Relaxed structures: P-3m1 Sm2O2S(01-11) on Pmc21 AlInN2(100) [wurtzite (11-20)]

3 cells of Sm2O2S(01-11) on 3 of AlInN2(100), with [1-213] along [01-1]; the film is strained by +4.4% and +1.3% in the plane and −1.8% along its normal. The learned potential PET-MAD placed the film on the substrate, for up to three pairs of terminations. DFT then relaxed up to 6 Å on each side of the interface, with the rest of the substrate held and the rest of the film rigid, and the same atoms of each slab alone.

The interface (36 Al, 36 In, 72 N, 36 O, 18 S and 36 Sm atoms), relaxed in r2SCAN+rVV10:
234
Lattice="5.3682 5.7621 0 -10.7364 5.7621 0 0 0 50.4" pbc="T T F"
N -0.557 1.071 7.659
N -8.611 4.695 7.661
N -3.243 4.695 7.661
N 2.125 4.695 7.661
In -5.298 4.851 7.698
In 0.07 4.851 7.698
In -7.981 6.677 7.7
In -2.613 6.677 7.7
In 2.756 6.677 7.7
N -5.925 6.833 7.659
N -0.557 6.833 7.659
In -5.298 10.613 7.698
Al -0.011 1.951 9.22
N -3.499 2.113 9.204
N 1.87 2.113 9.204
N -6.182 3.653 9.204
N -0.814 3.653 9.204
Al -2.695 3.813 9.22
Al 2.674 3.813 9.22
Al -5.379 7.714 9.22
Al -0.011 7.714 9.22
N -3.499 7.875 9.204
N -6.182 9.415 9.204
Al -2.695 9.576 9.22
N -0.51 1.095 10.886
N -8.561 4.669 10.888
N -3.193 4.669 10.888
N 2.175 4.669 10.888
In -5.377 4.753 10.884
In -0.009 4.753 10.884
In -8.062 6.772 10.883
In -2.693 6.772 10.883
In 2.675 6.772 10.883
N -5.878 6.857 10.886
N -0.51 6.857 10.886
In -5.377 10.515 10.884
Al 0.011 1.957 12.519
N -3.481 2.109 12.519
N 1.888 2.109 12.519
N -6.165 3.653 12.519
N -0.796 3.653 12.519
Al -2.673 3.805 12.519
Al 2.695 3.805 12.519
Al -5.357 7.719 12.519
Al 0.011 7.719 12.519
N -3.481 7.871 12.519
N -6.165 9.415 12.519
Al -2.673 9.568 12.519
N -0.499 1.093 14.163
N -8.551 4.669 14.163
In -5.364 4.748 14.163
N -3.183 4.669 14.163
In 0.004 4.748 14.163
N 2.185 4.669 14.163
In -8.048 6.776 14.163
In -2.68 6.776 14.163
In 2.688 6.776 14.163
N -5.867 6.855 14.163
N -0.499 6.855 14.163
In -5.364 10.511 14.163
Al 0.011 1.957 15.807
N -3.481 2.109 15.807
N 1.888 2.109 15.807
N -6.165 3.653 15.807
N -0.796 3.653 15.807
Al -2.673 3.805 15.807
Al 2.695 3.805 15.807
Al -5.357 7.719 15.807
Al 0.011 7.719 15.807
N -3.481 7.871 15.807
N -6.165 9.415 15.807
Al -2.673 9.568 15.807
N -0.499 1.093 17.451
N -8.551 4.669 17.451
In -5.364 4.748 17.451
N -3.183 4.669 17.451
In 0.004 4.748 17.451
N 2.185 4.669 17.451
In -8.048 6.776 17.451
In -2.68 6.776 17.451
In 2.688 6.776 17.451
N -5.867 6.855 17.451
N -0.499 6.855 17.451
In -5.364 10.511 17.451
Al 0.011 1.957 19.095
N -3.481 2.109 19.095
N 1.888 2.109 19.095
N -6.165 3.653 19.095
N -0.796 3.653 19.095
Al -2.673 3.805 19.095
Al 2.695 3.805 19.095
Al -5.357 7.719 19.095
Al 0.011 7.719 19.095
N -3.481 7.871 19.095
N -6.165 9.415 19.095
Al -2.673 9.568 19.095
N -0.499 1.093 20.739
N -8.551 4.669 20.739
In -5.364 4.748 20.739
N -3.183 4.669 20.739
In 0.004 4.748 20.739
N 2.185 4.669 20.739
In -8.048 6.776 20.739
In -2.68 6.776 20.739
In 2.688 6.776 20.739
N -5.867 6.855 20.739
N -0.499 6.855 20.739
In -5.364 10.511 20.739
Al 0.01 1.962 22.348
Al -2.65 9.557 22.345
N -3.482 2.08 22.431
N 1.896 2.107 22.361
N -6.141 3.665 22.386
N -0.801 3.651 22.376
Al -2.671 3.788 22.389
Al 2.671 3.809 22.374
Al -0.002 7.699 22.353
Al -5.324 7.757 22.386
N -3.452 7.852 22.432
N -6.164 9.438 22.422
N -0.513 1.038 23.922
N -8.476 4.763 23.913
N -0.644 6.763 23.874
N 2.055 4.627 23.992
In -5.324 4.807 23.998
In -7.954 6.828 23.995
N -3.196 4.647 24.081
In -0.151 4.687 24.144
In 2.679 6.668 24.074
N -5.774 6.964 24.128
In -5.302 10.542 24.061
In -2.792 6.815 24.242
Al -0.085 7.631 25.382
Al -2.423 9.725 25.444
Al 0.088 1.904 25.466
Al 2.639 3.739 25.531
N -0.984 3.394 25.608
Al -2.848 3.488 25.586
N -5.969 3.601 25.617
N -8.796 7.822 25.614
Al -5.322 8.112 25.642
N 1.72 7.532 25.753
N -3.489 8.237 25.771
N -6.268 9.717 25.799
O -7.692 4.907 27
O -0.081 1.2 27.134
S -1.321 6.335 27.223
O -3.279 3.796 27.385
Sm -5.254 4.856 27.64
S 1.702 4.258 27.817
Sm -8.576 6.82 27.782
Sm -1.075 3.271 27.928
S -5.738 7.596 27.916
Sm 4.424 5.079 28.051
Sm 1.14 7.253 28.106
Sm -2.853 8.672 28.114
O -0.587 8.926 28.84
O -2.112 1.339 28.888
O -4.202 10.703 28.88
O -4.616 5.404 30.037
O -8.237 7.327 30.07
O -0.959 3.641 30.215
Sm -5.968 7.226 30.743
Sm 1.293 3.469 30.773
Sm -2.385 5.377 30.774
S 4.049 4.442 30.901
S 0.527 6.44 30.879
S -3.126 8.239 30.893
Sm -1.98 1.675 31.11
Sm -5.6 3.565 31.066
Sm -9.227 5.454 31.065
O 0.265 1.576 31.769
O -3.33 3.52 31.763
O -6.931 5.392 31.757
O 1.44 3.864 33.006
O -2.139 5.785 33.006
O -5.718 7.706 33.006
Sm 0.089 5.77 33.702
Sm -3.49 7.691 33.702
Sm -7.069 9.612 33.702
S 2.985 6.759 33.864
S -0.594 8.68 33.864
S -4.173 10.601 33.864
Sm 0.52 1.984 34.026
Sm -3.059 3.905 34.026
Sm -6.637 5.825 34.026
O -0.834 3.89 34.723
O -4.413 5.81 34.723
O -7.991 7.731 34.723
O 3.949 4.255 35.963
O 0.37 6.176 35.963
O -3.209 8.097 35.963
Sm 2.597 6.161 36.659
Sm -0.981 8.082 36.659
Sm -4.56 10.003 36.659
S 0.126 1.388 36.821
S -3.453 3.309 36.821
S -7.032 5.229 36.821
Sm -0.55 4.296 36.983
Sm -4.129 6.216 36.983
Sm -7.707 8.137 36.983
O 1.675 4.28 37.68
O -1.904 6.201 37.68
O -5.483 8.122 37.68
O 2.859 6.565 38.847
O -0.72 8.486 38.847
O -4.298 10.407 38.847
Sm -0.257 0.699 39.453
Sm -3.836 2.62 39.453
Sm -7.415 4.541 39.453
S -0.969 3.662 39.625
S -4.548 5.582 39.625
S -8.127 7.503 39.625
Sm 1.886 4.712 39.874
Sm -1.693 6.632 39.874
Sm -5.272 8.553 39.874
O 4.143 4.639 40.471
O 0.564 6.56 40.471
O -3.015 8.481 40.471
O 0.016 1.197 41.581
O -3.563 3.118 41.581
O -7.142 5.039 41.581
Sm -1.324 2.992 42.209
Sm -4.903 4.913 42.209
Sm -8.482 6.833 42.209
S 1.492 3.964 42.607
Sm 4.427 5.175 42.597
S -2.087 5.885 42.607
Sm 0.848 7.096 42.597
S -5.666 7.806 42.607
Sm -2.73 9.017 42.597
O 3.078 6.951 43.055
O -0.501 8.872 43.055
O -4.08 10.792 43.055

The strained slab of P-3m1 Sm2O2S(01-11) alone (36 O, 18 S and 36 Sm atoms), relaxed in r2SCAN+rVV10:
90
Lattice="5.3682 5.7621 0 -10.7364 5.7621 0 0 0 28.8" pbc="T T F"
O -0.026 1.072 6.395
O -3.605 2.992 6.395
O -7.184 4.913 6.395
Sm -1.352 2.898 6.898
S 1.549 4.036 6.906
Sm -4.931 4.819 6.898
S -2.03 5.957 6.906
Sm -8.509 6.74 6.898
S -5.608 7.878 6.906
Sm 4.363 5.005 7.292
Sm 0.784 6.926 7.292
Sm -2.794 8.847 7.292
O 3.037 6.829 7.969
O -0.542 8.749 7.969
O -4.121 10.67 7.969
O -1.081 3.411 9.114
O -4.66 5.332 9.114
O -8.238 7.253 9.114
Sm 1.188 3.36 9.762
Sm -2.391 5.281 9.762
Sm -5.97 7.202 9.762
S 4.029 4.378 9.989
S 0.45 6.299 9.989
S -3.129 8.22 9.989
Sm -2.064 1.558 10.172
Sm -5.643 3.479 10.172
Sm -9.222 5.399 10.172
O 0.21 1.496 10.814
O -3.369 3.417 10.814
O -6.948 5.337 10.814
O 1.399 3.785 12.063
O -2.18 5.706 12.063
O -5.759 7.627 12.063
Sm 0.048 5.691 12.759
Sm -3.531 7.612 12.759
Sm -7.11 9.533 12.759
S 2.944 6.68 12.921
S -0.635 8.601 12.921
S -4.214 10.522 12.921
Sm 0.479 1.905 13.083
Sm -3.099 3.826 13.083
Sm -6.678 5.746 13.083
O -0.875 3.811 13.78
O -4.453 5.731 13.78
O -8.032 7.652 13.78
O 0.329 6.097 15.02
O -3.25 8.018 15.02
O -6.829 9.938 15.02
Sm 2.557 6.082 15.716
Sm -1.022 8.003 15.716
Sm -4.601 9.924 15.716
S 0.085 1.309 15.878
S -3.494 3.23 15.878
S -7.073 5.15 15.878
Sm -0.591 4.217 16.04
Sm -4.17 6.137 16.04
Sm -7.748 8.058 16.04
O 1.634 4.201 16.737
O -1.945 6.122 16.737
O -5.524 8.043 16.737
O 2.818 6.486 17.904
O -0.76 8.407 17.904
O -4.339 10.328 17.904
Sm -0.298 0.62 18.51
Sm -3.877 2.541 18.51
Sm -7.455 4.462 18.51
S -1.01 3.583 18.681
S -4.589 5.504 18.681
S -8.168 7.424 18.681
Sm 1.845 4.633 18.931
Sm -1.734 6.553 18.931
Sm -5.312 8.474 18.931
O 4.102 4.561 19.528
O 0.523 6.481 19.528
O -3.056 8.402 19.528
O -0.025 1.118 20.638
O -3.604 3.039 20.638
O -7.182 4.96 20.638
Sm -1.365 2.913 21.266
Sm -4.944 4.834 21.266
Sm -8.523 6.754 21.266
S 1.451 3.885 21.664
Sm 4.386 5.096 21.653
S -2.128 5.806 21.664
Sm 0.808 7.017 21.653
S -5.707 7.727 21.664
Sm -2.771 8.938 21.653
O 3.037 6.872 22.111
O -0.542 8.793 22.111
O -4.121 10.713 22.111

The interface (36 Al, 36 In, 72 N, 36 O, 18 S and 36 Sm atoms), relaxed in r2SCAN+rVV10:
234
Lattice="5.3682 5.7621 0 -10.7364 5.7621 0 0 0 50.4" pbc="T T F"
N -3.545 2.096 7.544
N 1.824 2.096 7.544
N -6.229 3.668 7.543
N -0.86 3.668 7.543
N -3.545 7.858 7.544
N -6.229 9.431 7.543
Al 0.074 2.176 7.858
Al -2.609 3.588 7.858
Al 2.759 3.588 7.858
Al -5.294 7.938 7.858
Al 0.074 7.938 7.858
Al -2.609 9.351 7.858
In -5.394 4.79 9.13
In -0.026 4.79 9.13
In -8.078 6.738 9.129
In -2.71 6.738 9.129
In 2.658 6.738 9.129
In -5.394 10.552 9.13
N -0.536 1.093 9.251
N -8.587 4.671 9.251
N -3.219 4.671 9.251
N 2.15 4.671 9.251
N -5.904 6.856 9.251
N -0.536 6.856 9.251
N -3.467 2.084 10.839
N 1.902 2.084 10.839
N -6.149 3.679 10.838
N -0.781 3.679 10.838
N -3.467 7.846 10.839
N -6.149 9.441 10.838
Al 0.015 1.969 10.887
Al -2.668 3.794 10.887
Al 2.7 3.794 10.887
Al -5.353 7.731 10.887
Al 0.015 7.731 10.887
Al -2.668 9.556 10.887
N -0.499 1.093 12.5
N -8.551 4.669 12.5
In -5.364 4.748 12.5
N -3.183 4.669 12.5
In 0.004 4.748 12.5
N 2.185 4.669 12.5
In -8.048 6.776 12.5
In -2.68 6.776 12.5
In 2.688 6.776 12.5
N -5.867 6.855 12.5
N -0.499 6.855 12.5
In -5.364 10.511 12.5
Al 0.011 1.957 14.144
N -3.481 2.109 14.144
N 1.888 2.109 14.144
N -6.165 3.653 14.144
N -0.796 3.653 14.144
Al -2.673 3.805 14.144
Al 2.695 3.805 14.144
Al -5.357 7.719 14.144
Al 0.011 7.719 14.144
N -3.481 7.871 14.144
N -6.165 9.415 14.144
Al -2.673 9.568 14.144
N -0.499 1.093 15.788
N -8.551 4.669 15.788
In -5.364 4.748 15.788
N -3.183 4.669 15.788
In 0.004 4.748 15.788
N 2.185 4.669 15.788
In -8.048 6.776 15.788
In -2.68 6.776 15.788
In 2.688 6.776 15.788
N -5.867 6.855 15.788
N -0.499 6.855 15.788
In -5.364 10.511 15.788
Al 0.011 1.957 17.432
N -3.481 2.109 17.432
N 1.888 2.109 17.432
N -6.165 3.653 17.432
N -0.796 3.653 17.432
Al -2.673 3.805 17.432
Al 2.695 3.805 17.432
Al -5.357 7.719 17.432
Al 0.011 7.719 17.432
N -3.481 7.871 17.432
N -6.165 9.415 17.432
Al -2.673 9.568 17.432
N -0.499 1.093 19.076
N -8.551 4.669 19.076
In -5.364 4.748 19.076
N -3.183 4.669 19.076
In 0.004 4.748 19.076
N 2.185 4.669 19.076
In -8.048 6.776 19.076
In -2.68 6.776 19.076
In 2.688 6.776 19.076
N -5.867 6.855 19.076
N -0.499 6.855 19.076
In -5.364 10.511 19.076
Al 0.011 1.957 20.72
N -3.481 2.109 20.72
N 1.888 2.109 20.72
N -6.165 3.653 20.72
N -0.796 3.653 20.72
Al -2.673 3.805 20.72
Al 2.695 3.805 20.72
Al -5.357 7.719 20.72
Al 0.011 7.719 20.72
N -3.481 7.871 20.72
N -6.165 9.415 20.72
Al -2.673 9.568 20.72
N 2.2 4.665 22.342
N -0.532 6.825 22.298
In 2.705 6.76 22.336
N -0.477 1.108 22.407
N -8.569 4.666 22.352
N -3.194 4.695 22.358
In -5.391 4.754 22.37
In 0.017 4.754 22.35
In -8.066 6.787 22.393
In -2.7 6.797 22.376
N -5.875 6.861 22.36
In -5.366 10.489 22.379
N -3.562 2.17 23.876
N -6.26 3.587 23.941
Al -0.073 7.67 23.934
Al -2.666 3.813 23.976
Al 2.737 3.86 24.021
Al -2.757 9.581 24.044
Al 0.042 2.031 24.066
N 1.926 2.159 24.09
N -0.764 3.729 24.055
Al -5.348 7.627 24.075
N -3.482 7.829 24.112
N -6.139 9.357 24.065
N -8.774 4.789 25.548
N 2.36 4.92 25.521
N -0.597 6.822 25.53
In 2.714 7.034 25.496
In -5.529 10.759 25.536
In -5.34 4.484 25.569
In 0.216 4.848 25.615
In -2.717 6.505 25.605
N -5.782 6.555 25.581
In -7.881 6.76 25.619
N -0.514 1.326 25.724
N -3.188 4.401 25.708
O -6.671 3.81 27.244
O 1.829 7.351 27.41
Sm -3.63 9.507 27.796
O -5.513 10.809 27.765
Sm -0.358 7.583 27.892
S -7.404 8.23 27.857
Sm 2.97 5.339 28.02
S 0.105 4.427 28.109
S -3.221 6.694 28.093
Sm 0.678 1.439 28.203
Sm -2.625 3.554 28.158
Sm -6.062 5.724 28.323
O -1.399 1.606 28.992
O -4.703 3.695 29
O -8.294 5.489 28.954
O -0.669 7.099 30.187
O -4.27 8.978 30.178
O 2.796 5.047 30.269
Sm -6.528 9.025 30.846
Sm 0.555 5.202 30.897
Sm -2.926 7.175 30.885
S 1.279 2.202 30.99
S -2.223 4.207 31.01
S -5.788 6.142 31.038
Sm -1.543 1.224 31.211
Sm -5.043 3.189 31.196
Sm -8.689 5.08 31.181
O 1.574 7.072 31.892
O -1.97 9.016 31.887
O -5.591 10.886 31.868
O 0.386 4.777 33.121
O -3.193 6.698 33.121
O -6.772 8.619 33.121
Sm 1.737 2.871 33.817
Sm -1.842 4.792 33.817
Sm -5.42 6.713 33.817
S -1.159 1.883 33.979
S -4.738 3.803 33.979
S -8.317 5.724 33.979
Sm 1.306 6.658 34.141
Sm -2.273 8.579 34.141
Sm -5.852 10.499 34.141
O 2.66 4.752 34.838
O -0.919 6.673 34.838
O -4.498 8.594 34.838
O 1.456 2.466 36.078
O -2.123 4.387 36.078
O -5.701 6.307 36.078
Sm -0.771 2.481 36.774
Sm -4.35 4.401 36.774
Sm -7.929 6.322 36.774
S 1.701 7.254 36.936
S -1.878 9.175 36.936
S -5.457 11.095 36.936
Sm 2.376 4.346 37.098
Sm -1.203 6.267 37.098
Sm -4.782 8.188 37.098
O 0.151 4.361 37.795
O -3.428 6.282 37.795
O -7.007 8.203 37.795
O -1.033 2.076 38.962
O -4.612 3.997 38.962
O -8.191 5.918 38.962
Sm -3.285 2.181 39.569
Sm -6.864 4.101 39.569
Sm -10.443 6.022 39.569
S 2.795 4.98 39.74
S -0.784 6.901 39.74
S -4.363 8.822 39.74
Sm -0.06 3.93 39.989
Sm -3.639 5.851 39.989
Sm -7.218 7.772 39.989
O 1.262 2.082 40.586
O -2.317 4.002 40.586
O -5.896 5.923 40.586
O 1.81 7.445 41.696
O -1.769 9.365 41.696
O -5.348 11.286 41.696
Sm 3.15 5.65 42.325
Sm -0.429 7.571 42.325
Sm -4.008 9.491 42.325
Sm 0.978 1.546 42.712
Sm -2.601 3.467 42.712
S 0.334 4.678 42.722
Sm -6.18 5.388 42.712
S -3.244 6.598 42.722
S -6.823 8.519 42.722
O -1.252 1.691 43.17
O -4.83 3.612 43.17
O -8.409 5.532 43.17
